Relaxed surfaces of BFe6Ga2 (Fm-3m)

Miller indices refer to the conventional cell with roughly a = 7.5 Å. A slab's termination, or an adsorbate's site, needn't be the most stable one. Unless it was free, the lattice is the bulk crystal's, which may come from another functional.

A (111) slab (3 B, 18 Fe and 6 Ga atoms, net moment 45 μB), relaxed in r2SCAN:
27
Lattice="5.3092 0 0 -2.6546 4.5979 0 0 0 25.1029" pbc="T T F"
Ga 2.655 1.533 6.852
Fe 0 1.63 7.082
Fe -1.243 3.783 7.082
Fe 1.243 3.783 7.082
B 0 0 8.16
Ga 0 3.065 9.268
Fe 1.4 0.808 9.375
Fe 3.91 0.808 9.375
Fe 2.655 2.982 9.375
Fe 2.655 0.084 11.402
Fe 1.4 2.257 11.402
Fe 3.909 2.257 11.402
Ga 0 0 11.473
B 0 3.065 12.551
Ga 2.655 1.533 13.63
Fe 0 1.448 13.701
Fe -1.4 3.874 13.701
Fe 1.4 3.874 13.701
Fe 1.255 0.725 15.728
Fe 4.054 0.725 15.728
Fe 2.655 3.149 15.728
Ga 0 3.065 15.835
B 2.655 1.533 16.943
Fe -1.243 2.348 18.021
Fe 1.243 2.348 18.021
Fe 0 4.5 18.021
Ga 0 0 18.251

A (100) slab (3 B, 18 Fe and 6 Ga atoms, net moment 44.5 μB), relaxed in r2SCAN with the first 9 atoms held:
27
Lattice="5.3092 0 0 0 5.3092 0 0 0 23.6341" pbc="T T F"
Fe 1.25 1.25 10.824
Fe 4.059 1.25 10.824
B 2.655 2.655 10.824
Fe 1.25 4.059 10.824
Fe 4.059 4.059 10.824
Fe 0 0 12.593
Ga 2.655 0 12.701
Ga 0 2.655 12.701
Fe 2.655 2.655 12.81
B 0 0 6.678
Fe 1.378 1.378 7.225
Fe 3.931 1.378 7.225
Fe 1.378 3.931 7.225
Fe 3.931 3.931 7.225
Fe 2.655 2.655 8.888
Fe 0 0 8.99
Ga 2.655 0 8.971
Ga 0 2.655 8.971
Fe 1.403 1.403 14.524
Fe 3.907 1.403 14.524
Fe 1.403 3.907 14.524
Fe 3.907 3.907 14.524
B 0 0 14.628
Fe 2.655 2.655 16.255
Ga 2.655 0 16.442
Ga 0 2.655 16.442
Fe 0 0 16.503

A (311) slab (5 B, 30 Fe and 10 Ga atoms, net moment 74.4 μB), relaxed in r2SCAN:
45
Lattice="5.3092 0 0 -2.6546 8.8043 0 0 0 24.3929" pbc="T T F"
Ga 0 2.782 7.193
B 0 0.166 7.317
Fe 2.655 2.959 7.424
Fe -1.293 7.453 7.354
Fe 1.293 7.453 7.354
Fe 0 5.327 7.908
Ga 2.655 5.467 8.095
Fe 1.408 1.051 8.4
Fe 3.902 1.051 8.4
Fe 1.378 3.504 9.366
Fe 3.931 3.504 9.366
Fe 2.655 7.94 9.406
Ga 0 7.895 9.468
B 0 4.901 9.782
Fe 2.655 1.667 10.426
Ga 0 1.583 10.498
Fe -1.429 6.045 10.571
Fe 1.429 6.045 10.571
Fe 0 3.989 11.624
Ga 2.655 4.004 11.627
Fe -1.418 8.316 11.615
Fe 1.418 8.316 11.615
B 2.655 0.8 12.196
Fe 1.237 2.089 12.777
Fe 4.073 2.089 12.777
Ga 0 6.401 12.766
Fe 2.655 6.416 12.768
Fe -1.226 4.36 13.822
Fe 1.226 4.36 13.822
Ga 0 0.018 13.895
Fe 0 8.738 13.967
B 2.655 5.504 14.611
Ga 2.655 2.51 14.925
Fe 0 2.466 14.987
Fe -1.277 6.901 15.027
Fe 1.277 6.901 15.027
Fe 1.408 0.55 15.993
Fe 3.902 0.55 15.993
Ga 0 4.938 16.298
Fe 2.655 5.078 16.485
Fe 1.361 2.952 17.038
Fe 3.948 2.952 17.038
Fe 0 7.446 16.969
B 0 1.435 17.076
Ga 2.655 7.623 17.199

A (110) slab (4 B, 24 Fe and 8 Ga atoms, net moment 60.3 μB), relaxed in r2SCAN:
36
Lattice="5.3092 0 0 0 7.5084 0 0 0 24.6047" pbc="T T F"
Fe 1.351 0 7.325
Fe 3.958 0 7.325
B 2.655 3.754 7.933
Ga 0 1.949 8.247
Ga 0 5.559 8.247
Fe 2.655 1.883 8.403
Fe 2.655 5.625 8.403
Fe 1.31 3.754 9.598
Fe 3.999 3.754 9.598
Fe 1.426 0 9.684
Fe 3.883 0 9.684
Fe 0 2.004 10.933
Fe 0 5.505 10.933
B 0 0 11.039
Ga 2.655 1.908 10.986
Ga 2.655 5.601 10.986
Fe 1.234 3.754 12.183
Fe 4.075 3.754 12.183
Fe 1.42 0 12.422
Fe 3.889 0 12.422
Ga 0 1.847 13.619
B 2.655 3.754 13.566
Ga 0 5.662 13.619
Fe 2.655 1.75 13.671
Fe 2.655 5.758 13.671
Fe 1.229 3.754 14.921
Fe 4.08 3.754 14.921
Fe 1.344 0 15.007
Fe 3.965 0 15.007
Fe 0 1.871 16.202
Fe 0 5.638 16.202
Ga 2.655 1.805 16.358
Ga 2.655 5.703 16.358
B 0 0 16.672
Fe 1.303 3.754 17.28
Fe 4.006 3.754 17.28

A (211) slab (7 B, 42 Fe and 14 Ga atoms, net moment 104.1 μB), relaxed in r2SCAN with the first 22 atoms held:
63
Lattice="5.3092 0 0 0 13.0049 0 0 0 24.8685" pbc="T T F"
Fe 1.404 5.481 10.946
Fe 3.905 5.481 10.946
Fe 1.25 11.858 10.857
Fe 4.059 11.858 10.857
Fe 0 9.816 11.579
B 2.655 0 11.668
Ga 2.655 3.251 11.668
Ga 2.655 9.754 11.668
Fe 0 3.188 11.757
Fe 1.404 7.523 12.39
Fe 3.905 7.523 12.39
Fe 1.25 1.146 12.479
Fe 4.059 1.146 12.479
Fe 2.655 5.481 13.112
Ga 0 5.419 13.201
B 0 8.67 13.201
Ga 0 11.921 13.201
Fe 2.655 11.858 13.289
Fe 1.25 3.188 13.923
Fe 4.059 3.188 13.923
Fe 1.404 9.816 14.011
Fe 3.905 9.816 14.011
B 0 0.038 7.092
Ga 0 2.405 7.232
Fe 2.655 2.596 7.43
Fe 1.33 7.336 8.074
Fe 3.979 7.336 8.074
Fe 1.453 0.553 8.17
Fe 3.856 0.553 8.17
B 2.655 8.882 8.282
Fe 0 5.232 8.388
Ga 2.655 5.208 8.392
Ga 2.655 11.394 8.468
Fe 0 11.582 8.676
Fe 1.364 3.144 9.311
Fe 3.945 3.144 9.311
Fe 1.251 9.596 9.498
Fe 4.058 9.596 9.498
B 0 4.339 10.103
Ga 0 1.064 10.179
Fe 2.655 1.199 10.15
Ga 0 7.499 10.196
Fe 2.655 7.535 10.17
Fe 0 1.14 14.697
Ga 2.655 1.178 14.677
Ga 2.655 7.619 14.694
B 2.655 4.333 14.751
Fe 0 7.522 14.796
Fe 1.39 12.098 15.362
Fe 3.919 12.098 15.362
Fe 1.279 5.524 15.514
Fe 4.03 5.524 15.514
Fe 2.655 10.1 16.094
Fe 2.655 3.438 16.458
Ga 0 3.468 16.464
Ga 0 10.284 16.461
B 0 12.8 16.591
Fe 1.322 1.342 16.798
Fe 3.987 1.342 16.798
Fe 1.288 8.129 16.755
Fe 4.021 8.129 16.755
Fe 0 6.099 17.406
Ga 2.655 6.175 17.575
